Relaxed structures: P63mc GaN(11-20) on Fd-3m Si(100)

1 cell of GaN(11-20) on 2 of Si(100), with [1-100] along [001]; the film is strained by +4.8% and −1.5% in the plane and −0.5% along its normal. The learned potential PET-MAD placed the film on the substrate, for up to three pairs of terminations. DFT then relaxed up to 6 Å on each side of the interface, with the rest of the substrate held and the rest of the film rigid, and the same atoms of each slab alone.

The interface (24 Ga, 4 H, 24 N and 34 Si atoms), relaxed in r2SCAN+rVV10:
86
Lattice="3.8403 3.8403 0 -3.8403 3.8403 0 0 0 56" pbc="T T F"
H -1.918 5.5 7.095
H 1.923 5.5 7.095
H -1.926 3.691 8.245
H 1.915 3.691 8.245
Si -1.92 2.223 8.468
Si 1.92 2.223 8.468
Si -0.001 1.895 9.76
Si -0.001 5.736 9.76
Si 0 3.818 11.116
Si 0 7.658 11.116
Si -1.921 3.842 12.472
Si 1.92 3.842 12.472
Si -1.92 1.92 13.827
Si 1.92 1.92 13.827
Si 0 1.92 15.184
Si 0 5.76 15.184
Si 0 0 16.542
Si 0 3.84 16.542
Si -1.92 3.84 17.9
Si 1.92 3.84 17.9
Si -1.92 1.92 19.258
Si 1.92 1.92 19.258
Si 0 1.92 20.616
Si 0 5.76 20.616
Si 0 0 21.973
Si 0 3.84 21.973
Si -1.92 3.84 23.331
Si 1.92 3.84 23.331
Si -1.92 1.92 24.689
Si 1.92 1.92 24.689
Si 0 1.913 26.014
Si -0.001 5.757 26.08
Si -0.025 0.048 27.416
Si 0.016 3.78 27.407
Si -1.92 3.873 28.735
Si 1.913 3.894 28.841
Si -1.282 5.8 30.047
Si 1.257 5.83 30.071
Ga -0.046 0.573 31.405
N -1.535 2.065 31.549
Ga -0.683 3.823 31.588
N -2.083 5.332 31.591
Ga 1.882 2.629 33.149
N -0.178 7.248 33.136
N 0.442 4.008 33.15
Ga 1.196 5.808 33.164
Ga -0.053 0.703 34.71
N -1.486 2.107 34.719
Ga -0.714 3.893 34.734
N -2.109 5.324 34.721
Ga 1.864 2.62 36.302
N 0.438 4.032 36.298
Ga 1.218 5.819 36.305
N -0.192 7.244 36.296
Ga -0.061 0.698 37.878
N -1.482 2.114 37.878
Ga -0.699 3.901 37.879
N -2.114 5.322 37.878
Ga 1.859 2.618 39.462
N 0.439 4.034 39.462
Ga 1.221 5.821 39.462
N -0.194 7.242 39.462
Ga -0.061 0.698 41.045
N -1.482 2.114 41.045
Ga -0.699 3.901 41.046
N -2.114 5.322 41.045
Ga 1.859 2.618 42.629
N 0.439 4.034 42.629
Ga 1.221 5.821 42.629
N -0.194 7.242 42.629
Ga -0.061 0.698 44.212
N -1.482 2.114 44.212
Ga -0.699 3.901 44.213
N -2.114 5.322 44.212
Ga 1.861 2.627 45.771
N 0.427 4.032 45.796
Ga 1.215 5.819 45.771
N -0.191 7.252 45.797
Ga -0.042 0.71 47.418
N -1.477 2.112 47.387
Ga -0.71 3.883 47.419
N -2.111 5.318 47.388
Ga 1.9 2.857 48.724
Ga 0.984 5.78 48.722
N 0.474 4.008 48.934
N -0.168 7.205 48.934

The strained slab of P63mc GaN(11-20) alone (24 Ga and 24 N atoms), relaxed in r2SCAN+rVV10:
48
Lattice="3.8403 3.8403 0 -3.8403 3.8403 0 0 0 30.72" pbc="T T F"
N -1.458 2.069 6.684
N -2.108 5.258 6.684
Ga -0.039 0.908 6.887
Ga -0.948 3.839 6.887
Ga 1.863 2.601 8.195
N 0.433 4.006 8.228
Ga 1.2 5.778 8.195
N -0.206 7.208 8.228
Ga -0.072 0.677 9.839
N -1.504 2.087 9.823
Ga -0.717 3.872 9.839
N -2.127 5.305 9.823
Ga 1.846 2.592 11.399
N 0.427 4.011 11.405
Ga 1.209 5.795 11.399
N -0.21 7.214 11.405
Ga -0.076 0.674 12.982
N -1.497 2.09 12.982
Ga -0.714 3.876 12.982
N -2.13 5.298 12.982
Ga 1.844 2.594 14.566
N 0.423 4.01 14.566
Ga 1.206 5.796 14.566
N -0.21 7.218 14.566
Ga -0.076 0.674 16.149
N -1.497 2.09 16.149
Ga -0.714 3.876 16.149
N -2.13 5.298 16.149
Ga 1.844 2.594 17.733
N 0.423 4.01 17.733
Ga 1.206 5.796 17.733
N -0.21 7.218 17.733
Ga -0.076 0.674 19.316
N -1.497 2.09 19.316
Ga -0.714 3.876 19.317
N -2.13 5.298 19.316
Ga 1.846 2.602 20.875
N 0.412 4.008 20.9
Ga 1.2 5.795 20.875
N -0.206 7.228 20.901
Ga -0.057 0.686 22.522
N -1.492 2.088 22.491
Ga -0.725 3.859 22.522
N -2.126 5.294 22.492
Ga 1.885 2.832 23.828
Ga 0.969 5.756 23.825
N 0.459 3.984 24.038
N -0.183 7.181 24.038
